Relaxed structures from a DFT study of a free-standing 0.74 nm thick (111) film of NiAl (Pm-3m); 9 atomic layers, both faces Al-terminated, with 7.1 Cl atoms/nm² adsorbed in an ordered layer on the top face

They can include metastable forms, forms that only their symmetry keeps from distorting, and reference structures, such as a clean host or a free molecule. Many lattices were held, and may come from another functional.

A film (5 Al, 1 Cl and 4 Ni atoms), relaxed in PBEsol:
10
Lattice="4.0469 0 0 2.0234 3.5047 0 0 0 21.6" pbc="T T F"
Al 2.225 1.28 7.419
Ni 4.248 2.449 8.212
Al 0.203 0.114 8.9
Ni 2.229 1.284 9.877
Al 4.252 2.452 10.59
Ni 0.206 0.117 11.457
Al 2.229 1.284 12.395
Ni 4.253 2.453 12.908
Al 0.202 0.113 13.945
Cl 0.276 0.181 16.034

A film (5 Al, 1 Cl and 4 Ni atoms), relaxed in PBEsol:
10
Lattice="4.0469 0 0 2.0234 3.5047 0 0 0 21.6" pbc="T T F"
Al 2.151 1.319 7.469
Ni 4.174 2.487 8.262
Al 0.127 0.15 8.951
Ni 2.151 1.319 9.927
Al 4.174 2.487 10.641
Ni 0.127 0.15 11.505
Al 2.151 1.319 12.444
Ni 4.174 2.487 12.958
Al 0.127 0.15 13.991
Cl 0.127 0.15 16.082

A film (5 Al, 1 Cl and 4 Ni atoms), relaxed in r2SCAN:
10
Lattice="4.0469 0 0 2.0234 3.5047 0 0 0 21.6" pbc="T T F"
Al 2.151 1.319 7.47
Ni 4.174 2.487 8.257
Al 0.127 0.15 8.944
Ni 2.151 1.319 9.932
Al 4.174 2.487 10.637
Ni 0.127 0.15 11.5
Al 2.151 1.319 12.457
Ni 4.174 2.487 12.952
Al 0.127 0.15 13.999
Cl 0.127 0.15 16.083
